Relaxed surfaces of NaGa5Cu4Cd2 (P4/mbm)

Miller indices refer to the conventional cell with roughly a = 8.7 Å, c = 5.1 Å. A slab's termination, or an adsorbate's site, needn't be the most stable one. Unless it was free, the lattice is the bulk crystal's, which may come from another functional.

A (100) slab (16 Cd, 32 Cu, 40 Ga and 8 Na atoms), relaxed in r2SCAN:
96
Lattice="8.6938 0 0 0 10.2534 0 0 0 32.2076" pbc="T T F"
Na 4.223 0.025 7.487
Ga 8.683 7.664 7.451
Ga 6.082 2.612 7.883
Ga 6.144 7.682 8.05
Cd 7.717 5.121 8.645
Cd 7.761 10.246 8.65
Ga 3.677 7.543 8.871
Ga 3.674 2.673 8.966
Cu 1.411 6.386 9.128
Cu 1.48 8.973 9.065
Cu 1.486 1.252 9.179
Cu 1.424 3.876 9.219
Ga 8.081 2.548 9.642
Ga 8.087 7.698 10.118
Cu 5.871 3.849 10.249
Cu 5.899 1.262 10.276
Cu 5.888 6.355 10.29
Cu 5.921 9.046 10.325
Cd 3.333 5.141 10.574
Cd 3.318 10.232 10.634
Ga 1.756 2.546 11.283
Ga 1.782 7.706 11.261
Ga 4.327 7.698 11.643
Ga 4.316 2.554 11.679
Na 0.018 0.017 11.82
Na 0.029 5.113 11.803
Ga 6.979 2.571 12.216
Ga 6.939 7.689 12.352
Cd 5.455 5.103 12.832
Cd 5.461 0.027 12.859
Cu 2.867 3.869 13.336
Cu 2.875 6.384 13.304
Cu 2.872 9 13.325
Cu 2.866 1.254 13.353
Ga 0.571 2.565 13.536
Ga 0.595 7.69 13.573
Ga 4.94 2.567 14.302
Ga 4.931 7.689 14.27
Cu 7.205 1.261 14.537
Cu 7.205 3.87 14.522
Cu 7.198 6.375 14.567
Cu 7.197 9.008 14.577
Cd 1.129 0.002 15.043
Cd 1.133 5.129 15.021
Ga 2.592 2.568 15.592
Ga 2.593 7.692 15.579
Na 4.346 0.002 16.109
Ga 8.686 2.566 16.09
Na 4.348 5.129 16.099
Ga 0.008 7.693 16.117
Ga 6.101 2.566 16.629
Ga 6.102 7.695 16.616
Cd 7.561 0.002 17.186
Cd 7.565 5.128 17.165
Cu 1.496 1.248 17.641
Cu 1.497 3.882 17.631
Cu 1.489 6.388 17.671
Cu 1.489 8.997 17.685
Ga 3.763 2.562 17.937
Ga 3.754 7.694 17.906
Ga 8.099 2.564 18.635
Ga 8.122 7.692 18.671
Cu 5.819 1.257 18.903
Cu 5.821 3.873 18.882
Cu 5.827 6.381 18.855
Cu 5.827 8.996 18.872
Cd 3.233 5.154 19.348
Cd 3.239 10.23 19.376
Ga 1.755 2.563 19.855
Ga 1.715 7.698 19.992
Na 8.676 5.144 20.388
Na 8.665 10.239 20.404
Ga 4.378 7.68 20.528
Ga 4.367 2.571 20.565
Ga 6.912 2.579 20.947
Ga 6.938 7.673 20.925
Cd 5.361 0.014 21.634
Cd 5.376 5.105 21.574
Cu 2.806 1.228 21.918
Cu 2.773 3.919 21.882
Cu 2.794 6.389 21.931
Cu 2.822 8.975 21.958
Ga 0.607 2.571 22.09
Ga 0.612 7.675 22.565
Cu 7.208 6.378 23.028
Cu 7.27 9.003 22.989
Cu 7.283 1.259 23.08
Cu 7.214 3.846 23.143
Ga 5.02 7.8 23.242
Ga 5.017 2.417 23.337
Cd 0.933 5.119 23.558
Cd 0.976 10.248 23.562
Ga 2.55 2.555 24.157
Ga 2.612 7.738 24.325
Na 4.471 5.151 24.72
Ga 0.01 2.537 24.757

A (100) slab (8 Cd, 16 Cu, 20 Ga and 4 Na atoms), relaxed in r2SCAN with the first 24 atoms held:
48
Lattice="5.1267 0 0 0 8.6938 0 0 0 31.6576" pbc="T T F"
Na 0 0 11.757
Ga 2.563 4.347 11.757
Ga 2.563 6.92 12.307
Cd 0 5.446 12.856
Cu 1.252 2.822 13.282
Cu 3.875 2.822 13.282
Ga 2.563 0.55 13.531
Ga 2.563 4.897 14.33
Cu 1.252 7.169 14.579
Cu 3.875 7.169 14.579
Cd 0 1.1 15.004
Ga 2.563 2.573 15.554
Ga 2.563 0 16.104
Na 0 4.347 16.104
Ga 2.563 6.121 16.654
Cd 0 7.594 17.203
Cu 1.252 1.525 17.629
Cu 3.875 1.525 17.629
Ga 2.563 3.797 17.877
Ga 2.563 8.144 18.677
Cu 1.252 5.872 18.926
Cu 3.875 5.872 18.926
Cd 0 3.247 19.351
Ga 2.563 1.774 19.901
Ga 2.563 0.085 7.335
Na 0 4.212 7.47
Ga 2.563 6.181 7.964
Cd 0 7.739 8.636
Ga 2.563 3.741 9.035
Cu 1.272 1.473 9.056
Cu 3.855 1.473 9.056
Ga 2.563 8.071 10.025
Cu 1.243 5.853 10.258
Cu 3.884 5.853 10.258
Cd 0 3.266 10.649
Ga 2.563 1.765 11.232
Na 0 0.011 20.428
Ga 2.563 4.413 20.551
Ga 2.563 6.97 20.933
Cd 0 5.289 21.722
Cu 1.261 2.778 21.863
Cu 3.866 2.778 21.863
Ga 2.563 0.646 22.583
Cu 1.251 7.276 22.993
Cu 3.876 7.276 22.993
Ga 2.563 5.088 23.333
Cd 0 0.99 23.525
Ga 2.563 2.684 24.284

A (201) slab (16 Cd, 32 Cu, 40 Ga and 8 Na atoms), relaxed in r2SCAN:
96
Lattice="8.6938 0 0 0 13.443 0 0 0 28.0821" pbc="T T F"
Na 4.535 10.141 7.469
Ga 3.815 0.187 7.73
Ga 0.54 6.967 7.845
Cu 5.613 1.703 8.287
Cu 7.392 8.429 8.316
Cd 3.339 2.919 8.423
Cd 0.996 9.663 8.428
Ga 4.367 5.776 8.587
Ga 6.208 12.83 8.637
Ga 6.835 6.097 8.652
Ga 8.677 12.523 8.661
Cu 1.687 0.854 9.04
Cu 2.72 7.592 8.983
Ga 2.535 11.944 9.104
Ga 1.817 5.224 9.157
Cu 7.166 10.575 9.431
Cu 5.835 3.845 9.457
Cd 7.753 1.703 9.77
Cd 5.373 8.352 9.963
Ga 8.153 4.574 10.237
Cu 2.88 9.708 10.339
Cu 1.507 2.972 10.371
Ga 4.907 11.41 10.375
Na 4.339 0.949 10.826
Na 8.679 7.627 10.864
Ga 3.781 4.307 10.982
Ga 0.547 11.018 10.979
Cu 5.809 5.812 11.16
Cu 7.215 12.545 11.152
Cd 1.024 0.316 11.621
Cd 3.245 7.035 11.592
Ga 6.12 3.39 11.97
Cu 1.496 4.989 12.013
Ga 6.913 10.116 11.983
Cu 2.821 11.716 11.995
Ga 8.664 3.041 12.386
Ga 4.345 9.754 12.394
Ga 2.588 2.687 12.722
Ga 1.736 9.41 12.715
Cu 7.176 1.038 12.776
Cu 5.845 7.743 12.778
Cd 7.575 5.683 13.231
Cd 5.444 12.426 13.229
Cu 2.863 0.234 13.597
Cu 1.464 6.955 13.618
Ga 4.919 1.915 13.718
Ga 8.099 8.634 13.726
Na 4.338 5.013 14.039
Na 8.685 11.727 14.043
Ga 0.572 1.383 14.364
Ga 3.752 8.106 14.356
Cu 7.21 3.063 14.485
Cu 5.811 9.786 14.464
Cd 1.097 4.315 14.853
Cd 3.228 11.058 14.851
Cu 2.829 2.26 15.306
Cu 1.498 8.998 15.304
Ga 6.935 0.61 15.36
Ga 6.083 7.33 15.367
Ga 4.317 0.257 15.696
Ga 8.692 6.986 15.688
Cu 7.167 5.024 16.087
Ga 2.566 6.625 16.099
Cu 5.843 11.752 16.069
Ga 1.773 13.35 16.113
Cd 5.371 2.982 16.461
Cd 7.592 9.705 16.49
Cu 2.868 4.195 16.93
Cu 1.462 10.928 16.922
Ga 4.894 5.722 17.103
Ga 8.128 12.433 17.1
Na 4.333 9.113 17.218
Na 8.686 2.348 17.256
Cu 5.854 0.325 17.711
Ga 0.56 5.33 17.707
Cu 7.227 7.032 17.743
Ga 3.806 12.166 17.845
Cd 1.026 8.389 18.119
Cd 3.406 1.594 18.312
Cu 1.488 12.896 18.625
Cu 2.819 6.165 18.651
Ga 6.164 11.517 18.925
Cu 6.034 2.444 19.042
Ga 6.882 4.796 18.978
Cu 7.067 9.148 19.099
Ga 1.861 3.91 19.446
Ga 4.33 4.218 19.421
Ga 2.488 10.643 19.43
Ga 0.021 10.965 19.495
Cd 7.686 0.378 19.659
Cd 5.343 7.077 19.654
Cu 1.266 1.595 19.795
Cu 3.045 8.311 19.766
Ga 4.887 9.773 20.237
Ga 8.162 3.111 20.352
Na 0.188 6.6 20.614

A (110) slab (8 Cd, 16 Cu, 20 Ga and 4 Na atoms), relaxed in r2SCAN:
48
Lattice="5.1267 0 0 0 12.2949 0 0 0 27.1149" pbc="T T F"
Na 0 0.128 7.414
Ga 2.563 10.523 8.026
Ga 2.563 7.746 8.175
Cu 1.242 2.96 8.546
Cu 3.885 2.96 8.546
Ga 2.563 5.185 8.655
Ga 2.563 0.83 8.924
Cd 0 9.212 8.907
Cd 0 4.76 10.22
Ga 2.563 9.252 10.425
Cu 1.257 7.115 10.518
Cu 3.87 7.115 10.518
Cu 1.265 11.385 10.459
Cu 3.862 11.385 10.459
Cd 0 1.507 10.603
Ga 2.563 3.091 10.568
Ga 2.563 5.305 11.779
Ga 2.563 0.861 11.881
Cd 0 9.288 12.02
Cu 1.245 3.087 12.691
Cu 3.882 3.087 12.691
Ga 2.563 7.792 12.695
Ga 2.563 10.682 12.731
Na 0 6.138 13.477
Na 0 12.286 13.638
Ga 2.563 1.644 14.42
Ga 2.563 4.534 14.384
Cu 1.245 9.234 14.424
Cu 3.882 9.234 14.424
Cd 0 3.141 15.094
Ga 2.563 7.008 15.234
Ga 2.563 11.453 15.336
Cd 0 7.654 16.512
Ga 2.563 9.238 16.547
Cu 1.257 0.968 16.597
Cu 3.87 0.968 16.597
Ga 2.563 3.104 16.69
Cu 1.265 5.238 16.656
Cu 3.862 5.238 16.656
Cd 0 10.907 16.895
Cd 0 3.064 18.208
Ga 2.563 6.977 18.191
Ga 2.563 11.333 18.46
Cu 1.242 9.107 18.568
Cu 3.885 9.107 18.568
Ga 2.563 1.598 18.94
Ga 2.563 4.376 19.089
Na 0 6.276 19.701

A (301) slab (20 Cd, 40 Cu, 50 Ga and 10 Na atoms), relaxed in r2SCAN:
120
Lattice="8.6938 0 0 0 17.6672 0 0 0 27.7377" pbc="T T F"
Ga 2.492 17.4 7.469
Na 4.572 2.156 7.964
Ga 3.812 5.476 7.963
Ga 4.625 11.11 7.987
Cu 2.9 12.838 8.036
Cu 5.636 7.016 8.153
Cd 3.379 8.312 8.15
Ga 4.901 16.813 8.402
Ga 1.79 10.784 8.639
Cd 5.275 13.809 8.593
Cu 2.781 15.174 8.891
Ga 8.675 4.508 8.977
Ga 6.204 4.819 8.969
Cu 1.68 6.347 9.024
Ga 0.603 16.427 8.983
Cu 5.821 9.246 9.084
Cu 7.202 0.256 9.151
Cd 0.906 1.576 9.166
Na 0.078 13.245 9.217
Ga 8.071 10.242 9.437
Ga 2.525 4.064 9.626
Cd 7.779 7.306 9.608
Ga 6.954 15.586 9.874
Cu 1.53 8.641 10.031
Cu 7.188 2.656 10.052
Cu 2.779 17.438 10.207
Cu 5.86 11.499 10.25
Ga 3.74 9.995 10.485
Cd 3.288 12.797 10.675
Ga 4.387 15.662 10.776
Ga 4.893 3.681 10.87
Na 4.346 6.725 10.852
Cd 5.366 0.726 10.976
Cu 2.799 2.04 11.158
Ga 1.722 15.337 11.227
Cu 7.234 4.92 11.442
Cu 1.511 10.892 11.404
Ga 0.555 3.376 11.507
Cu 5.883 13.7 11.457
Ga 6.086 9.29 11.584
Cd 1.038 6.219 11.666
Na 8.629 0.124 11.922
Ga 8.636 9.05 11.896
Ga 8.094 14.733 12.217
Cd 7.621 11.782 12.29
Cu 2.808 4.293 12.453
Ga 2.573 8.742 12.45
Cu 1.466 13.1 12.591
Ga 6.911 2.678 12.651
Cu 7.172 7.127 12.683
Cu 5.878 15.954 12.747
Ga 3.785 14.369 13.042
Cd 3.253 17.31 12.956
Ga 4.322 2.439 13.187
Na 4.354 11.231 13.354
Cd 5.434 5.179 13.503
Ga 1.737 2.168 13.588
Ga 4.903 8.114 13.583
Cu 2.822 6.473 13.726
Cu 5.879 0.547 13.843
Cu 1.532 15.351 13.895
Cu 7.169 9.425 14.012
Ga 6.084 13.73 14.149
Ga 0.556 7.784 14.155
Cd 1.087 10.719 14.235
Na 0.008 4.667 14.384
Ga 8.669 13.459 14.551
Ga 8.132 1.529 14.696
Cd 7.6 16.256 14.782
Cu 1.531 17.611 14.991
Cu 5.813 2.798 15.147
Cu 2.825 8.771 15.055
Ga 2.564 13.22 15.086
Ga 6.92 7.156 15.287
Cu 7.155 11.605 15.285
Cd 3.274 4.116 15.447
Ga 3.747 1.165 15.521
Ga 4.289 6.848 15.842
Na 4.282 15.774 15.816
Cd 5.385 9.679 16.071
Ga 1.74 6.608 16.154
Ga 4.902 12.522 16.231
Cu 1.536 2.198 16.28
Cu 5.858 5.006 16.334
Cu 2.887 10.978 16.295
Ga 6.069 0.561 16.511
Cu 7.146 13.858 16.58
Cd 1.019 15.172 16.762
Na -0.001 9.173 16.886
Ga 0.546 12.217 16.868
Ga 0.04 0.236 16.962
Cd 7.634 3.101 17.063
Ga 8.087 5.904 17.253
Cu 1.513 4.399 17.487
Cu 7.126 16.127 17.531
Cu 5.876 7.257 17.707
Cu 2.842 13.242 17.686
Ga 2.607 0.312 17.863
Cd 3.432 8.592 18.129
Ga 6.872 11.834 18.111
Ga 3.724 5.656 18.301
Na 4.425 2.653 18.521
Cd 5.253 14.322 18.572
Cu 2.855 15.642 18.587
Cu 1.475 6.652 18.653
Cu 6.027 9.551 18.713
Cu 7.128 0.724 18.846
Ga 1.857 11.079 18.769
Ga 4.328 11.39 18.761
Ga 4.95 17.138 18.754
Cd 0.928 2.089 19.145
Ga 6.137 5.114 19.099
Ga 0.554 16.753 19.336
Cd 7.726 7.586 19.587
Cu 1.289 8.882 19.584
Cu 7.247 3.06 19.702
Ga 0.278 4.788 19.75
Ga 8.159 10.422 19.775
Na 0.225 13.742 19.773
Ga 6.839 16.165 20.268

A (101) slab (12 Cd, 24 Cu, 30 Ga and 6 Na atoms), relaxed in r2SCAN:
72
Lattice="8.6938 0 0 0 10.0929 0 0 0 27.662" pbc="T T F"
Ga 3.836 9.041 7.56
Ga 4.666 5.858 7.748
Cd 5.514 3.216 7.88
Ga 8.681 7.682 7.971
Na 8.668 2.339 8.051
Cu 7.037 5.648 8.185
Ga 6.179 8.025 8.173
Cu 5.634 0.394 8.312
Ga 2.546 7.026 8.616
Cd 3.209 1.57 8.712
Cu 2.835 4.49 8.684
Cu 1.691 9.337 8.766
Ga 0.549 5.39 9.277
Cd 7.714 9.773 9.895
Cu 5.912 1.843 10.268
Ga 6.911 4.378 10.31
Cu 7.316 6.896 10.367
Ga 4.387 3.987 10.516
Ga 1.735 3.354 10.599
Na 4.393 8.705 10.595
Cu 1.52 0.764 10.722
Cu 2.701 5.761 10.944
Cd 1.07 7.881 11.089
Ga 8.144 2.358 11.36
Ga 3.794 1.664 11.733
Cd 5.484 6.086 12.211
Ga 6.133 0.608 12.482
Cu 5.837 3.203 12.513
Cu 7.183 8.219 12.45
Ga 0.017 0.164 12.696
Na 0.04 5.172 12.71
Ga 2.593 9.786 12.912
Cu 1.511 2.184 12.96
Cu 2.851 7.145 13.016
Cd 3.277 4.239 13.276
Ga 4.916 8.703 13.635
Ga 0.569 8.062 14.027
Cd 7.624 2.434 14.386
Cu 7.198 9.62 14.646
Cu 5.857 4.488 14.702
Ga 6.94 6.979 14.75
Na 4.387 1.5 14.952
Ga 4.364 6.509 14.966
Cu 1.49 3.469 15.149
Ga 1.786 6.064 15.18
Cu 2.836 8.546 15.212
Cd 1.137 0.587 15.451
Ga 8.141 5.008 15.929
Ga 3.797 4.314 16.302
Cd 5.417 8.884 16.573
Cu 7.048 0.911 16.718
Cu 5.867 5.908 16.94
Ga 0.04 2.685 17.147
Ga 6.082 3.318 17.063
Na 0.046 8.06 17.067
Cu 2.969 9.869 17.295
Ga 2.564 2.294 17.352
Cu 1.565 4.829 17.394
Cd 3.367 6.992 17.767
Ga 4.895 1.283 18.385
Cu 6.038 7.428 18.896
Cu 7.182 2.183 18.978
Cd 7.556 5.102 18.95
Ga 6.893 9.739 19.046
Cu 1.287 6.278 19.35
Cu 2.69 1.024 19.477
Ga 1.832 8.74 19.489
Na 4.321 4.333 19.611
Ga 4.334 9.083 19.691
Cd 1.167 3.456 19.782
Ga 0.319 0.814 19.914
Ga 8.183 7.724 20.102

A (211) slab (16 Cd, 32 Cu, 40 Ga and 8 Na atoms), relaxed in r2SCAN with the first 35 atoms held:
96
Lattice="10.0929 0 0 4.8846 12.3931 0 0 0 27.1226" pbc="T T F"
Cu 10.578 6.582 11.382
Ga 5.11 8.124 11.532
Ga 3.109 6.425 11.576
Cu 4.207 0.855 11.844
Ga 8.403 2.217 11.817
Ga 7.327 9.442 12.057
Na 12.373 9.442 12.057
Ga 11.459 4.273 12.297
Cu 5.562 5.635 12.27
Ga 6.66 0.065 12.538
Ga 9.543 10.759 12.582
Cu 14.168 12.301 12.732
Cu 9.307 8.119 12.894
Cd 5.832 2.872 13.232
Cd 6.972 12.185 13.214
Cu 2.935 2.392 13.357
Ga 10.405 2.2 13.517
Ga 3.583 4.819 13.606
Na 8.629 4.819 13.606
Ga 6.853 7.437 13.695
Cu 4.23 7.245 13.855
Cd 11.426 6.765 13.979
Cd 5.078 9.846 13.998
Cu 7.951 1.518 14.317
Cu 7.974 9.729 14.479
Ga 12.599 11.271 14.63
Ga 10.597 9.572 14.674
Cu 1.603 4.002 14.942
Ga 5.799 5.364 14.915
Na 4.885 0.196 15.155
Ga 9.931 0.196 15.155
Ga 8.855 7.42 15.395
Cu 13.051 8.782 15.368
Ga 4.056 3.213 15.636
Ga 2.055 1.513 15.68
Na 8.879 10.44 7.43
Ga 13.485 11.01 7.428
Ga 1.932 1.094 7.47
Cd 6.751 0.464 7.898
Cu 9.574 0.857 8.051
Cd 10.538 3.338 8.168
Ga 5.652 3.263 8.26
Ga 7.696 4.913 8.412
Cu 3.112 3.147 8.516
Ga 10.185 6.232 8.473
Cu 8.015 7.328 8.519
Ga 5.815 11.272 8.533
Na 4.895 6.228 8.749
Ga 4.133 0.898 8.774
Cu 11.891 10.037 9.11
Cu 8.166 2.529 9.235
Ga 4.167 9.289 9.283
Ga 12.123 7.582 9.447
Cu 6.692 9.105 9.572
Cu 11.965 4.978 9.814
Cd 9.621 8.918 10.084
Ga 7.789 11.422 10.318
Cu 10.357 11.603 10.26
Cd 13.354 12.077 10.262
Ga 6.098 1.719 10.466
Na 1.238 1.564 10.612
Ga 9.432 4.411 10.577
Cd 4.019 3.664 10.916
Cu 6.882 4.07 10.861
Cd 7.726 6.651 11.039
Cu 5.382 10.721 11.245
Cu 6.694 3.09 15.821
Cu 6.647 11.303 15.899
Cd 9.506 2.978 16.163
Cd 3.151 5.966 16.296
Cu 10.373 5.558 16.364
Na 5.893 8.095 16.548
Ga 7.835 5.229 16.634
Ga 11.192 7.895 16.733
Cu 11.767 10.433 16.911
Cd 8.728 10.018 16.972
Ga 14.301 10.683 16.997
Cd 7.707 0.689 17.292
Cu 5.285 4.648 17.413
Cu 0.501 0.58 17.589
Ga 5.19 2.046 17.784
Ga 2.994 0.324 17.885
Cu 9.121 7.124 17.997
Cu 10.217 12.007 17.975
Na 2.29 3.414 18.473
Ga 13.039 8.873 18.552
Ga 6.296 10.802 18.595
Cu 9.311 2.359 18.702
Ga 7.12 3.412 18.732
Cu 4.039 6.561 18.671
Ga 9.587 4.756 18.83
Ga 11.607 6.424 18.95
Cd 6.731 6.277 19.032
Cu 7.652 8.79 19.085
Cd 10.374 9.342 19.195
Ga 5.277 8.571 19.578

A (210) slab (12 Cd, 24 Cu, 30 Ga and 6 Na atoms), relaxed in r2SCAN with the first 28 atoms held:
72
Lattice="5.1267 0 0 0 19.44 0 0 0 26.6511" pbc="T T F"
Cd 0 9.251 11.298
Cd 0 14.1 11.275
Ga 2.563 2.603 11.41
Ga 2.563 5.228 11.465
Cu 1.252 11.562 12.068
Cu 3.875 11.562 12.068
Cu 1.252 0.682 12.648
Cu 3.875 0.682 12.648
Ga 2.563 17.797 12.639
Na 0 3.888 12.75
Ga 2.563 13.608 12.75
Cu 1.252 7.094 12.852
Cu 3.875 7.094 12.852
Ga 2.563 9.419 12.862
Cu 1.252 15.654 13.432
Cu 3.875 15.654 13.432
Ga 2.563 2.548 14.035
Ga 2.563 5.173 14.091
Cd 0 13.116 14.225
Cd 0 17.965 14.203
Ga 2.563 11.552 14.393
Ga 2.563 0 14.694
Na 0 9.72 14.694
Ga 2.563 7.888 14.996
Cd 0 1.475 15.186
Cd 0 6.324 15.163
Ga 2.563 14.267 15.298
Ga 2.563 16.892 15.353
Cd 0 16.977 7.908
Ga 2.563 2.032 8.503
Cu 1.267 19.273 8.522
Cu 3.86 19.273 8.522
Ga 2.563 6.083 8.588
Ga 2.563 17.088 8.555
Na 0 11.644 8.702
Cu 1.244 8.363 8.952
Cu 3.882 8.363 8.952
Cu 1.287 14.971 9.137
Cu 3.84 14.971 9.137
Cu 1.299 3.964 9.621
Cu 3.828 3.964 9.621
Ga 2.563 10.321 9.929
Ga 2.563 12.946 10.003
Cd 0 1.603 10.22
Cd 0 6.239 10.236
Ga 2.563 19.375 10.588
Ga 2.563 7.737 10.864
Na 0 17.579 10.926
Ga 2.563 15.761 11.119
Cu 1.273 3.765 16.008
Cu 3.853 3.765 16.008
Ga 2.563 10.072 16.491
Cu 1.253 12.346 16.508
Cu 3.874 12.346 16.508
Na 0 15.492 16.642
Cu 1.271 18.721 16.659
Cu 3.856 18.721 16.659
Ga 2.563 5.825 16.757
Ga 2.563 1.589 16.957
Cu 1.242 7.925 17.219
Cu 3.884 7.925 17.219
Cd 0 10.304 17.891
Ga 2.563 14.141 17.96
Cd 0 5.411 18.106
Ga 2.563 16.746 18.106
Ga 2.563 3.866 18.595
Na 0 1.946 18.835
Ga 2.563 11.736 18.763
Cd 0 18.041 18.903
Ga 2.563 9.182 19.115
Ga 2.563 19.242 19.132
Ga 2.563 6.58 19.419

A (310) slab (16 Cd, 32 Cu, 40 Ga and 8 Na atoms), relaxed in r2SCAN with the first 38 atoms held:
96
Lattice="5.1267 0 0 0 27.4923 0 0 0 27.1753" pbc="T T F"
Cu 1.252 14.156 11.393
Cu 3.875 14.156 11.393
Cd 0 5.482 11.518
Ga 2.563 16.456 11.731
Ga 2.563 9.488 11.921
Ga 2.563 1.667 12.079
Ga 2.563 6.873 12.213
Ga 2.563 20.619 12.213
Ga 2.563 12.08 12.347
Ga 2.563 4.258 12.505
Ga 2.563 24.782 12.695
Cd 0 8.264 12.908
Cu 1.252 27.082 13.033
Cu 3.875 27.082 13.033
Cu 1.252 22.548 13.177
Cu 3.875 22.548 13.177
Ga 2.563 18.352 13.549
Na 0 2.749 13.588
Cd 0 13.067 13.571
Ga 2.563 14.639 13.627
Na 0 16.495 13.588
Cd 0 19.924 13.604
Cu 1.252 10.443 13.998
Cu 3.875 10.443 13.998
Cu 1.252 5.909 14.142
Cu 3.875 5.909 14.142
Cd 0 24.727 14.267
Ga 2.563 8.209 14.48
Ga 2.563 1.241 14.67
Ga 2.563 20.911 14.828
Ga 2.563 12.372 14.962
Ga 2.563 26.118 14.962
Ga 2.563 3.832 15.096
Ga 2.563 23.503 15.254
Ga 2.563 16.534 15.444
Cd 0 0.016 15.658
Cu 1.252 18.834 15.783
Cu 3.875 18.834 15.783
Na 0 5.635 7.822
Ga 2.563 7.761 7.843
Cd 0 24.601 7.916
Ga 2.563 3.715 8.011
Na 0 19.369 8.125
Cd 0 2.252 8.272
Cd 0 8.924 8.264
Ga 2.563 24.639 8.566
Cu 1.247 26.837 8.78
Cu 3.88 26.837 8.78
Cu 1.277 22.446 8.88
Cu 3.85 22.446 8.88
Ga 2.563 1.405 9.104
Ga 2.563 10.05 9.232
Ga 2.563 17.642 9.173
Ga 2.563 15.074 9.254
Ga 2.563 20.317 9.43
Ga 2.563 12.589 9.726
Ga 2.563 5.643 9.757
Cd 0 16.371 10.318
Cu 1.272 7.854 10.357
Cu 3.855 7.854 10.357
Cu 1.293 3.292 10.522
Cu 3.834 3.292 10.522
Ga 2.563 26.59 10.849
Cd 0 0.74 10.911
Na 0 11.073 10.854
Cd 0 21.23 10.89
Ga 2.563 22.976 10.922
Na 0 24.765 10.967
Cu 1.261 18.664 11.256
Cu 3.866 18.664 11.256
Cu 1.256 14.344 15.88
Cu 3.871 14.344 15.88
Na 0 8.228 16.203
Ga 2.563 10.05 16.236
Ga 2.563 6.366 16.291
Cd 0 4.649 16.41
Cd 0 11.915 16.414
Na 0 21.991 16.423
Cu 1.288 2.209 16.666
Cu 3.839 2.209 16.666
Cd 0 16.619 16.846
Cu 1.258 25.116 16.829
Cu 3.868 25.116 16.829
Ga 2.563 0.009 17.335
Ga 2.563 20.475 17.457
Ga 2.563 12.708 17.922
Ga 2.563 17.925 17.884
Ga 2.563 23.155 17.863
Ga 2.563 3.981 18.036
Ga 2.563 15.343 17.95
Cu 1.264 6.165 18.338
Cu 3.863 6.165 18.338
Cu 1.28 10.513 18.277
Cu 3.847 10.513 18.277
Ga 2.563 8.344 18.576
Cd 0 8.359 19.261
